Relaxed structures from a DFT study of a C dangling bond (backed by three Si) near the interface of SiO2 on the polar faces of 4H-SiC

They can include metastable forms and reference structures, such as a clean host or a free molecule. Learned potentials proposed many of the starting structures, and made any amorphous part.

A reaction's end (C91ClH8O63Si120, net moment 1 μB), relaxed in r2SCAN:
283
Lattice="11.0972 0 0 -0.4268 11.089 0 -0.8096 0.6209 25.9901" pbc="T T T"
C 4.045 4.626 0.505
C 4.927 1.637 0.635
C 3.176 7.622 0.618
C 7.98 0.969 0.749
C 0.997 5.301 0.749
C 6.161 6.845 0.681
C 8.278 9.012 0.695
C 10.855 0.103 0.77
C 1.884 2.372 0.763
C 10.009 3.041 0.784
C 7.063 3.859 0.819
C 9.203 6.045 0.801
C 0.188 8.28 0.801
C 5.311 9.806 0.794
C 2.317 10.559 0.765
Si 3.62 2.89 1.239
Si 2.761 5.857 1.192
Si 6.605 2.114 1.333
Si 5.724 5.127 1.269
Si 7.865 7.301 1.329
Si 4.881 8.075 1.329
Si 1.899 8.814 1.339
Si 7.042 10.287 1.306
Si 1.456 0.652 1.386
Si 0.609 3.572 1.384
Si 8.783 4.311 1.427
Si -0.214 6.578 1.439
Si 9.987 9.492 1.372
Si 4.036 11.034 1.355
Si 9.638 1.347 1.499
C 2.766 5.837 3.138
C 6.612 2.127 3.224
C 3.627 2.886 3.164
C 5.746 5.088 3.176
C 7.887 7.3 3.222
C 4.889 8.056 3.215
C 1.914 8.795 3.231
C 7.043 10.286 3.213
C 4.044 11.026 3.238
C 1.475 0.659 3.267
C 9.616 1.378 3.338
C 0.628 3.6 3.266
C 8.753 4.345 3.284
C -0.209 6.562 3.293
C 10.007 9.509 3.258
Si 5.322 3.366 3.833
Si 2.35 4.116 3.825
Si 4.463 6.326 3.823
Si 6.603 8.55 3.841
Si 6.18 0.408 3.865
Si 3.192 1.166 3.859
Si 0.22 1.886 3.928
Si 8.314 2.615 3.895
Si 10.463 4.837 3.904
Si 7.451 5.582 3.853
Si 1.508 7.065 3.857
Si 9.591 7.792 3.887
Si 3.616 9.295 3.863
Si 0.626 10.016 3.881
Si 8.738 10.739 3.904
C 5.324 3.368 5.737
C 2.352 4.115 5.737
C 7.45 5.585 5.745
C 4.466 6.329 5.728
C 6.599 8.55 5.74
C 6.178 0.406 5.757
C 3.193 1.162 5.762
C 0.21 1.889 5.802
C 8.305 2.62 5.774
C 10.454 4.841 5.779
C 1.502 7.065 5.752
C 9.592 7.797 5.772
C 3.617 9.293 5.76
C 0.629 10.019 5.777
C 8.734 10.745 5.785
Si 1.49 0.659 6.408
Si 9.588 1.385 6.393
Si 6.594 2.127 6.382
Si 3.622 2.882 6.387
Si 0.65 3.619 6.39
Si 8.736 4.351 6.377
Si 5.739 5.099 6.363
Si 2.772 5.834 6.385
Si -0.208 6.571 6.379
Si 7.873 7.316 6.369
Si 4.894 8.055 6.374
Si 1.916 8.79 6.394
Si 10.019 9.521 6.404
Si 7.024 10.266 6.399
Si 4.045 11.016 6.394
C 5.734 5.104 8.247
C 7.869 7.325 8.245
C 1.486 0.664 8.298
C 9.583 1.386 8.265
C 6.588 2.121 8.265
C 3.621 2.88 8.288
C 0.652 3.623 8.267
C 8.737 4.352 8.255
C 2.767 5.836 8.284
C -0.206 6.577 8.255
C 4.893 8.057 8.27
C 1.914 8.791 8.285
C 10.018 9.529 8.289
C 7.021 10.273 8.291
C 4.041 11.014 8.291
Si 6.999 3.852 8.846
Si 9.169 6.109 8.837
Si 7.88 0.912 8.923
Si 4.889 1.646 8.945
Si 1.917 2.396 8.931
Si 10.045 3.101 8.86
Si 4.04 4.603 8.924
Si 1.059 5.342 8.919
Si 6.17 6.825 8.896
Si 3.195 7.561 8.923
Si 0.204 8.296 8.911
Si 8.303 9.04 8.912
Si 5.315 9.778 8.928
Si 2.338 10.517 8.923
Si -0.658 11.26 8.916
C 10.054 3.093 10.721
C 6.988 3.845 10.698
C 9.166 6.116 10.687
C 7.881 0.919 10.834
C 1.912 2.406 10.837
C 4.042 4.607 10.831
C 1.055 5.341 10.829
C 6.17 6.827 10.794
C 3.196 7.565 10.829
C 0.197 8.293 10.802
C 8.299 9.042 10.808
C 5.313 9.781 10.833
C 2.331 10.521 10.812
C -0.664 11.271 10.809
C 4.884 1.647 10.875
Si 8.735 4.352 11.117
Si 1.475 0.673 11.42
Si 5.774 5.09 11.402
Si -0.254 6.559 11.412
Si 7.885 7.296 11.403
Si 1.9 8.797 11.432
Si 10.017 9.54 11.411
Si 9.59 1.423 11.464
Si 6.609 2.161 11.463
Si 3.604 2.899 11.509
Si 0.607 3.619 11.466
Si 2.768 5.842 11.464
Si 4.904 8.058 11.474
Si 7.023 10.276 11.452
Si 4.025 10.995 11.489
C 8.739 4.338 12.842
C 1.477 0.677 13.277
C 5.816 5.08 13.284
C -0.285 6.534 13.316
C 7.901 7.27 13.302
C 1.879 8.796 13.307
C 10.017 9.558 13.281
C 7.021 10.279 13.341
C 9.585 1.452 13.442
C 6.62 2.175 13.398
C 0.566 3.625 13.418
C 2.784 5.859 13.369
C 4.919 8.055 13.418
C 4.02 10.979 13.41
C 3.584 2.92 13.472
Si 7.637 5.437 13.817
Si 8.356 2.878 13.899
Si 10.196 4.792 13.869
Si 4.553 6.299 13.935
Si 1.422 7.073 13.911
Si 9.596 7.816 13.87
Si 0.618 10.046 13.901
Si 8.729 10.778 13.945
Si 6.167 0.426 13.977
Si 3.164 1.147 13.972
Si 0.225 1.875 14.003
Si 5.347 3.412 13.977
Si 6.661 8.527 13.979
Si 3.557 9.217 14.048
Si 2.247 4.196 14.051
C 8.72 4.405 15.167
H 1.264 7.148 15.358
O 9.533 7.953 15.502
O 0.67 10.218 15.548
O 6.045 0.425 15.593
O 2.957 1.032 15.604
O 5.505 3.628 15.61
O 4.781 6.168 15.566
O 6.983 8.569 15.614
O 8.731 10.526 15.578
O 0.425 1.667 15.665
O 1.987 4.489 15.665
O 3.329 8.947 15.667
Si 8.48 9.016 16.15
Si 1.529 0.555 16.231
H 8.7 4.446 16.253
Si 5.173 4.918 16.533
H 10.38 1.757 17.117
Si 2.385 5.141 17.104
O 2.436 6.758 17.11
Si 3.069 8.256 17.129
Si 6.197 0.758 17.152
O 7.426 1.794 17.308
O 3.864 4.572 17.419
O 4.861 1.48 17.736
O 6.258 5.298 17.663
O 8.736 8.978 17.719
O 1.645 0.436 17.831
O 4.524 8.195 17.82
O 6.048 10.425 17.892
O 9.985 1.533 17.972
O 2.071 9.12 18.07
O 1.472 4.588 18.318
Si 8.573 2.162 18.388
O 8.688 3.784 18.514
O 8.917 6.494 18.689
Si 5.557 9.087 18.671
Si 1.459 10.343 18.941
Si 8.374 8.002 18.952
Si 4.529 2.234 19.137
O 6.763 8.092 19.076
O 2.964 2.61 19.273
Si 5.854 5.059 19.257
O 5.459 3.504 19.416
Si 8.671 5.091 19.475
Si 1.852 3.711 19.644
O 0.033 10.046 19.629
H 4.805 5.957 19.727
O 8.107 1.463 19.775
O 4.835 9.573 20.021
O 7.2 5.25 20.138
O 0.493 3.008 20.181
O 2.479 10.685 20.173
O 4.949 1.181 20.277
O 9.05 8.585 20.285
O 9.771 4.885 20.631
Si 4.028 10.794 20.683
Si 10.075 9.718 20.808
O 2.413 4.671 20.855
Si 8.63 1.179 21.274
Si -0.552 3.616 21.28
O 9.213 10.998 21.295
O 9.485 2.488 21.709
O 1.043 6.745 21.689
Si 1.607 5.284 22.13
O -0.215 9.084 22.061
O 7.32 0.946 22.223
O 4.458 10.739 22.243
H 6.673 3.806 22.395
O 0.386 4.246 22.456
Si 0.231 7.694 22.725
Si 5.595 11.543 23.088
O 10.027 6.851 23.216
O 2.414 5.552 23.502
O 5.244 1.615 23.889
O 9.13 4.427 24.022
O 1.202 7.96 23.996
O 3.95 3.715 24.179
O 4.869 6.097 24.228
O 9.826 2.05 24.296
O 6.704 8.21 24.294
O 3.989 8.362 24.283
O 2.378 10.164 24.34
O 8.688 10.38 24.323
O 6.118 10.601 24.278
O 2.586 1.594 24.367
O -0.029 11.21 24.356
Si 9.715 5.88 24.462
Si 3.555 5.198 24.587
Si 4.033 2.229 24.742
Si 5.295 7.55 24.801
Si 2.464 8.613 24.758
Si 7.306 9.667 24.826
Si 1.466 11.335 24.914
Si 9.6 11.639 24.889
Si 8.819 3.128 25.02
Cl 6.633 4.365 25.026
O 0.018 5.708 25.301
O 7.684 1.819 25.366
O 8.633 6.717 25.353
H 0.99 3.002 25.658
H -0.643 8.853 25.696
H 4.489 10.443 25.691

A reaction's end (C91ClH8O63Si120, net moment 1 μB), relaxed in r2SCAN:
283
Lattice="11.0972 0 0 -0.4268 11.089 0 -0.8096 0.6209 25.9901" pbc="T T T"
C 4.04 4.629 0.52
C 3.161 7.619 0.633
C 7.947 1.038 0.732
C 4.911 1.621 0.656
C 0.967 5.3 0.737
C 6.145 6.865 0.714
C 8.266 9.02 0.705
C 10.837 0.105 0.762
C 1.873 2.375 0.76
C 10.002 3.045 0.777
C 9.178 6.066 0.807
C 0.173 8.284 0.805
C 5.29 9.811 0.786
C 2.302 10.55 0.762
C 7.006 3.888 0.923
Si 3.611 2.892 1.242
Si 2.743 5.85 1.185
Si 6.575 2.154 1.345
Si 5.711 5.137 1.295
Si 4.865 8.084 1.34
Si 1.884 8.811 1.346
Si 7.022 10.315 1.267
Si 1.445 0.654 1.378
Si 0.594 3.574 1.38
Si 8.737 4.316 1.374
Si -0.234 6.582 1.439
Si 7.844 7.315 1.354
Si 9.972 9.493 1.377
Si 4.017 11.032 1.367
Si 9.62 1.361 1.488
C 2.741 5.841 3.135
C 6.581 2.141 3.243
C 3.608 2.893 3.168
C 5.714 5.111 3.207
C 7.868 7.313 3.236
C 4.867 8.069 3.223
C 1.895 8.8 3.235
C 7.024 10.306 3.19
C 4.022 11.029 3.245
C 1.457 0.664 3.26
C 9.591 1.384 3.325
C 0.609 3.605 3.26
C 8.73 4.354 3.262
C -0.23 6.569 3.292
C 9.99 9.517 3.26
Si 5.299 3.382 3.845
Si 2.331 4.121 3.824
Si 4.436 6.341 3.832
Si 6.583 8.566 3.837
Si 6.159 0.419 3.864
Si 3.173 1.173 3.858
Si 0.199 1.891 3.918
Si 8.288 2.629 3.885
Si 10.439 4.841 3.892
Si 7.429 5.589 3.854
Si 1.487 7.069 3.856
Si 9.573 7.8 3.89
Si 3.595 9.302 3.87
Si 0.609 10.022 3.881
Si 8.716 10.747 3.896
C 5.304 3.377 5.746
C 2.334 4.122 5.736
C 7.435 5.592 5.747
C 4.445 6.341 5.735
C 6.582 8.562 5.738
C 6.161 0.412 5.757
C 3.175 1.169 5.762
C 0.192 1.894 5.794
C 8.289 2.629 5.769
C 10.436 4.847 5.772
C 1.485 7.071 5.752
C 9.577 7.805 5.772
C 3.598 9.301 5.764
C 0.613 10.027 5.776
C 8.716 10.752 5.779
Si 1.473 0.666 6.405
Si 9.571 1.393 6.387
Si 6.578 2.135 6.378
Si 3.604 2.89 6.388
Si 0.632 3.626 6.383
Si 8.72 4.358 6.374
Si 5.722 5.108 6.363
Si 2.754 5.841 6.386
Si -0.224 6.576 6.375
Si 7.857 7.324 6.365
Si 4.877 8.065 6.375
Si 1.899 8.796 6.393
Si 10.002 9.53 6.401
Si 7.008 10.274 6.397
Si 4.028 11.023 6.393
C 5.721 5.111 8.247
C 7.856 7.332 8.241
C 1.472 0.67 8.295
C 9.571 1.392 8.26
C 6.575 2.127 8.262
C 3.607 2.886 8.288
C 0.638 3.628 8.262
C 8.725 4.357 8.252
C 2.752 5.842 8.284
C -0.219 6.582 8.252
C 4.88 8.064 8.27
C 1.9 8.797 8.284
C 10.005 9.536 8.286
C 7.009 10.28 8.289
C 4.028 11.021 8.29
Si 6.987 3.858 8.842
Si 9.156 6.114 8.833
Si 7.869 0.918 8.919
Si 4.877 1.652 8.942
Si 1.903 2.401 8.929
Si 10.033 3.107 8.856
Si 4.027 4.609 8.921
Si 1.046 5.346 8.916
Si 6.158 6.832 8.893
Si 3.182 7.567 8.921
Si 0.192 8.301 8.907
Si 8.291 9.046 8.908
Si 5.303 9.785 8.925
Si 2.325 10.524 8.921
Si -0.67 11.267 8.913
C 10.046 3.097 10.718
C 6.98 3.85 10.693
C 9.157 6.121 10.682
C 7.874 0.924 10.83
C 1.902 2.411 10.836
C 4.032 4.611 10.828
C 1.045 5.344 10.826
C 6.161 6.832 10.79
C 3.187 7.57 10.827
C 0.189 8.297 10.799
C 8.291 9.047 10.803
C 5.305 9.787 10.829
C 2.321 10.526 10.81
C -0.673 11.276 10.805
C 4.875 1.652 10.871
Si 8.727 4.356 11.111
Si 1.467 0.677 11.418
Si 5.766 5.094 11.394
Si -0.263 6.563 11.407
Si 7.877 7.301 11.397
Si 1.892 8.801 11.429
Si 10.009 9.545 11.406
Si 7.016 10.281 11.446
Si 9.582 1.428 11.459
Si 6.601 2.165 11.455
Si 3.595 2.903 11.504
Si 0.599 3.624 11.466
Si 2.758 5.845 11.46
Si 4.897 8.063 11.468
Si 4.017 11 11.484
C 8.735 4.342 12.835
C 1.472 0.68 13.276
C 5.81 5.083 13.275
C -0.29 6.537 13.311
C 7.896 7.274 13.295
C 1.875 8.799 13.305
C 10.013 9.562 13.276
C 7.018 10.282 13.334
C 9.581 1.457 13.439
C 6.616 2.178 13.389
C 0.562 3.629 13.424
C 2.777 5.861 13.366
C 4.916 8.059 13.409
C 4.016 10.983 13.406
C 3.578 2.923 13.465
Si 7.631 5.441 13.808
Si 8.351 2.882 13.892
Si 10.19 4.796 13.865
Si 4.547 6.304 13.92
Si 1.417 7.075 13.909
Si 9.592 7.819 13.86
Si 0.615 10.048 13.9
Si 8.726 10.783 13.936
Si 6.166 0.429 13.968
Si 3.161 1.15 13.968
Si 0.222 1.877 14.007
Si 5.342 3.413 13.963
Si 6.659 8.53 13.974
Si 3.555 9.219 14.04
Si 2.246 4.198 14.053
C 8.711 4.411 15.159
H 1.26 7.145 15.357
O 4.779 6.175 15.55
O 9.535 7.956 15.492
O 0.674 10.217 15.548
O 6.061 0.428 15.584
O 2.96 1.035 15.601
O 5.5 3.624 15.596
O 6.988 8.573 15.608
O 8.731 10.534 15.57
O 0.428 1.662 15.67
O 2.011 4.48 15.676
O 3.337 8.946 15.66
Si 8.486 9.024 16.139
Si 1.537 0.551 16.233
H 8.688 4.45 16.244
Si 5.188 4.926 16.505
Si 6.231 0.733 17.145
H 10.404 1.71 17.121
Si 2.412 5.139 17.111
O 2.446 6.755 17.109
Si 3.094 8.248 17.12
O 7.45 1.78 17.315
O 3.901 4.591 17.425
O 6.304 5.313 17.604
O 8.769 8.987 17.705
O 1.663 0.429 17.834
O 4.886 1.42 17.751
O 4.558 8.172 17.793
O 6.111 10.391 17.858
O 10.009 1.485 17.977
O 2.111 9.117 18.07
O 1.52 4.58 18.34
Si 8.608 2.144 18.384
O 8.764 3.772 18.461
O 9.015 6.497 18.649
Si 5.604 9.058 18.635
Si 8.423 7.992 18.925
Si 1.5 10.337 18.943
O 6.808 8.052 19.036
Si 4.597 2.213 19.141
Si 5.913 5.041 19.188
O 3.043 2.625 19.295
O 5.566 3.473 19.324
Si 8.772 5.082 19.409
Si 1.915 3.709 19.667
H 4.868 5.913 19.711
O 0.089 10.021 19.652
O 8.142 1.493 19.792
O 7.283 5.266 20.046
O 4.884 9.56 19.978
O 0.564 2.989 20.202
O 2.536 10.687 20.16
O 5.011 1.173 20.298
O 9.08 8.573 20.268
O 9.819 4.849 20.609
Si 4.088 10.774 20.668
Si -0.991 9.697 20.81
O 2.453 4.668 20.886
Si 8.666 1.168 21.284
Si -0.493 3.593 21.289
O 9.254 10.988 21.279
O 9.546 2.467 21.727
H 7.031 4.569 21.654
O 1.062 6.714 21.748
O -0.222 9.042 22.077
O 7.367 0.875 22.225
Si 1.665 5.265 22.18
O 4.525 10.663 22.223
Cl 6.329 3.879 22.491
O 0.42 4.233 22.488
Si 0.203 7.65 22.754
Si 5.621 11.512 23.082
O 9.977 6.804 23.198
O 2.538 5.536 23.515
O 5.188 1.53 23.863
O 1.142 7.919 24.05
O 8.889 4.471 24.106
O 9.728 2.017 24.316
O 4.031 3.677 24.251
O 3.935 8.172 24.273
O 6.672 8.225 24.291
O 2.383 10.109 24.343
O 8.698 10.358 24.336
O 6.149 10.635 24.321
O -0.02 11.223 24.336
O 2.59 1.568 24.375
O 5.072 5.968 24.378
Si 9.617 5.892 24.477
Si 3.663 5.167 24.632
Si 4.043 2.182 24.767
Si 5.313 7.5 24.84
Si 2.442 8.553 24.772
Si 7.308 9.653 24.842
Si 1.479 11.302 24.909
Si 9.613 11.616 24.888
Si 8.773 3.128 25.035
O 7.409 2.16 25.324
O -0.068 5.681 25.292
O 8.578 6.786 25.354
H 0.987 3.007 25.654
H -0.655 8.856 25.7
H 4.446 10.441 25.683

A reaction's end (C91ClH8O63Si120, net moment 1 μB), relaxed in r2SCAN:
283
Lattice="11.0972 0 0 -0.4268 11.089 0 -0.8096 0.6209 25.9901" pbc="T T T"
C 4.032 4.624 0.525
C 3.169 7.614 0.634
C 4.884 1.624 0.666
C 9.941 3.031 0.703
C 6.149 6.844 0.729
C 8.262 9.007 0.719
C 10.832 0.104 0.755
C 7.931 0.933 0.776
C 1.853 2.371 0.752
C 1.005 5.327 0.788
C 9.198 6.033 0.797
C 0.172 8.275 0.812
C 5.293 9.796 0.816
C 2.293 10.548 0.775
C 6.996 3.865 0.926
Si 3.588 2.89 1.248
Si 2.76 5.853 1.232
Si 6.581 2.122 1.319
Si 0.551 3.57 1.325
Si 5.71 5.115 1.3
Si 7.861 7.29 1.345
Si 1.883 8.805 1.346
Si 7.019 10.278 1.34
Si 1.428 0.651 1.377
Si 8.73 4.291 1.361
Si 4.871 8.068 1.355
Si 9.972 9.495 1.375
Si 4.011 11.023 1.372
Si 9.596 1.358 1.452
Si -0.231 6.577 1.461
C 6.583 2.12 3.236
C 3.601 2.887 3.173
C 0.598 3.605 3.234
C 5.714 5.098 3.215
C 2.756 5.84 3.167
C 7.874 7.296 3.237
C 4.87 8.055 3.239
C 1.895 8.792 3.24
C 7.021 10.275 3.239
C 1.454 0.66 3.263
C 9.596 1.382 3.317
C 8.727 4.34 3.262
C -0.234 6.566 3.311
C 9.99 9.512 3.263
C 4.02 11.021 3.253
Si 5.301 3.366 3.838
Si 2.321 4.115 3.817
Si 6.159 0.406 3.871
Si 3.169 1.166 3.857
Si 0.193 1.892 3.906
Si 8.291 2.615 3.877
Si 10.432 4.831 3.887
Si 7.433 5.573 3.852
Si 4.444 6.329 3.85
Si 1.487 7.064 3.865
Si 9.572 7.796 3.895
Si 6.587 8.544 3.855
Si 3.596 9.293 3.873
Si 0.607 10.018 3.879
Si 8.721 10.748 3.896
C 5.304 3.368 5.748
C 2.33 4.116 5.737
C 6.16 0.405 5.767
C 3.175 1.163 5.766
C 0.193 1.892 5.793
C 8.287 2.621 5.77
C 10.435 4.84 5.774
C 7.436 5.583 5.752
C 4.449 6.333 5.752
C 1.485 7.066 5.762
C 9.575 7.801 5.782
C 6.583 8.547 5.755
C 3.6 9.292 5.772
C 0.614 10.021 5.78
C 8.719 10.748 5.785
Si 1.471 0.663 6.401
Si 9.572 1.389 6.383
Si 6.578 2.128 6.377
Si 3.603 2.884 6.384
Si 0.63 3.62 6.381
Si 8.72 4.349 6.372
Si 5.725 5.098 6.365
Si 2.753 5.834 6.386
Si -0.226 6.57 6.375
Si 7.858 7.314 6.371
Si 4.878 8.056 6.382
Si 1.899 8.791 6.395
Si 10.003 9.525 6.401
Si 7.01 10.267 6.397
Si 4.027 11.017 6.394
C 1.472 0.666 8.298
C 9.572 1.388 8.264
C 6.576 2.123 8.267
C 3.607 2.882 8.291
C 0.637 3.624 8.267
C 8.725 4.352 8.258
C 5.722 5.105 8.254
C 2.752 5.837 8.29
C -0.22 6.577 8.257
C 7.857 7.325 8.251
C 4.88 8.059 8.281
C 1.9 8.793 8.291
C 10.006 9.531 8.292
C 7.009 10.274 8.295
C 4.027 11.016 8.296
Si 6.988 3.853 8.844
Si 9.157 6.108 8.836
Si 7.869 0.914 8.916
Si 4.877 1.648 8.939
Si 1.903 2.398 8.926
Si 10.033 3.103 8.855
Si 4.029 4.604 8.92
Si 1.046 5.342 8.915
Si 6.159 6.826 8.896
Si 3.182 7.562 8.922
Si 0.192 8.297 8.908
Si 8.292 9.041 8.908
Si 5.303 9.78 8.926
Si 2.324 10.52 8.921
Si -0.67 11.263 8.911
C 10.046 3.095 10.722
C 6.981 3.848 10.7
C 9.158 6.118 10.69
C 7.873 0.921 10.833
C 1.903 2.409 10.839
C 4.034 4.61 10.833
C 1.046 5.342 10.831
C 6.162 6.829 10.799
C 3.187 7.568 10.834
C 0.189 8.294 10.805
C 8.292 9.043 10.808
C 5.305 9.783 10.836
C 2.321 10.524 10.816
C -0.673 11.274 10.809
C 4.876 1.65 10.875
Si 8.728 4.354 11.114
Si 1.465 0.676 11.416
Si 5.767 5.092 11.398
Si -0.261 6.561 11.408
Si 7.878 7.299 11.399
Si 1.892 8.799 11.429
Si 10.009 9.543 11.405
Si 7.018 10.277 11.442
Si 9.582 1.426 11.455
Si 6.602 2.163 11.452
Si 3.598 2.902 11.499
Si 0.6 3.622 11.462
Si 2.759 5.844 11.459
Si 4.897 8.06 11.47
Si 4.017 10.998 11.481
C 8.736 4.342 12.841
C 1.47 0.681 13.28
C 5.812 5.083 13.287
C -0.287 6.536 13.318
C 7.897 7.273 13.304
C 1.876 8.798 13.313
C 10.013 9.561 13.281
C 7.02 10.279 13.335
C 9.578 1.456 13.438
C 6.617 2.178 13.393
C 0.563 3.63 13.426
C 2.78 5.862 13.369
C 4.915 8.058 13.422
C 4.017 10.983 13.412
C 3.582 2.925 13.467
Si 7.634 5.441 13.814
Si 8.353 2.881 13.892
Si 10.192 4.796 13.868
Si 4.547 6.302 13.928
Si 1.419 7.073 13.911
Si 9.594 7.817 13.861
Si 0.614 10.048 13.897
Si 8.727 10.784 13.935
Si 6.171 0.427 13.952
Si 3.16 1.154 13.958
Si 0.214 1.881 14.002
Si 5.346 3.413 13.967
Si 2.249 4.197 14.044
Si 6.659 8.53 13.976
Si 3.555 9.22 14.042
C 8.715 4.406 15.167
H 1.27 7.142 15.362
O 9.538 7.954 15.497
O 6.085 0.419 15.58
O 2.955 1.051 15.595
O 5.514 3.623 15.609
O 4.77 6.168 15.569
O 6.983 8.579 15.618
O 0.674 10.222 15.55
O 8.73 10.536 15.575
O 0.402 1.671 15.673
O 2.024 4.486 15.671
O 3.338 8.955 15.674
Si 8.488 9.022 16.134
Si 1.523 0.572 16.203
H 8.697 4.446 16.254
Si 5.197 4.923 16.518
Si 6.21 0.752 17.123
Si 2.421 5.138 17.102
O 2.461 6.757 17.138
Si 3.086 8.259 17.126
H 10.362 1.658 17.279
O 7.396 1.814 17.375
O 3.903 4.555 17.435
O 6.29 5.311 17.645
O 4.838 1.469 17.68
O 8.758 8.989 17.704
O 1.652 0.475 17.809
O 4.545 8.186 17.818
O 6.038 10.443 17.916
O 9.923 1.441 18.114
O 2.117 9.148 18.088
O 1.522 4.561 18.314
Si 8.538 2.163 18.467
O 8.726 3.775 18.566
O 8.967 6.5 18.703
Si 5.596 9.062 18.65
Si 8.426 8.013 18.941
Si 1.496 10.396 18.91
Si 4.54 2.32 19.004
O 6.807 8.085 19.059
Si 5.915 5.083 19.241
O 3.014 2.596 19.337
O 5.539 3.495 19.373
Si 8.73 5.104 19.51
Si 1.894 3.739 19.67
H 4.837 5.935 19.724
O 0.11 10.115 19.664
O 7.978 1.508 19.868
O 4.889 9.538 20.028
O 7.243 5.26 20.138
O 2.594 10.837 20.075
O 5.152 1.18 20.17
O 0.547 3.027 20.195
H 6.118 1.335 20.335
O 9.102 8.631 20.254
O 9.839 4.918 20.653
Si 4.082 10.742 20.674
O 2.499 4.715 20.831
Si -0.98 9.757 20.812
Si 8.651 1.212 21.342
Si -0.478 3.653 21.316
O 9.223 11.03 21.274
O 9.531 2.523 21.668
O 1.1 6.763 21.685
O -0.165 9.112 22.038
Si 1.717 5.326 22.14
O 7.295 0.948 22.227
O 4.48 10.811 22.204
O 0.522 4.256 22.443
Si 0.279 7.72 22.719
O 10.073 6.91 23.222
Si 5.61 11.539 23.169
O 2.58 5.601 23.47
Cl 7.012 3.837 23.754
O 1.27 8.012 23.946
O 5.167 1.502 23.974
O 9.564 4.418 24.104
O 9.67 1.956 24.195
O 3.97 3.678 24.206
O 4.01 8.238 24.287
O 6.736 8.154 24.34
O 8.694 10.313 24.326
O 6.117 10.504 24.251
O 2.543 1.59 24.379
O 5.048 5.972 24.364
O 2.441 10.168 24.386
O -0.043 11.199 24.356
Si 9.827 5.933 24.494
Si 3.646 5.173 24.63
Si 3.988 2.205 24.797
Si 8.694 3.153 24.841
Si 2.509 8.599 24.781
Si 5.342 7.482 24.861
Si 7.32 9.616 24.858
Si 1.453 11.312 24.926
Si 9.564 11.62 24.879
O 0.141 5.996 25.328
O 8.619 6.639 25.344
O 7.608 1.733 25.413
H 0.979 2.985 25.645
H -0.658 8.842 25.706
H 4.481 10.435 25.715
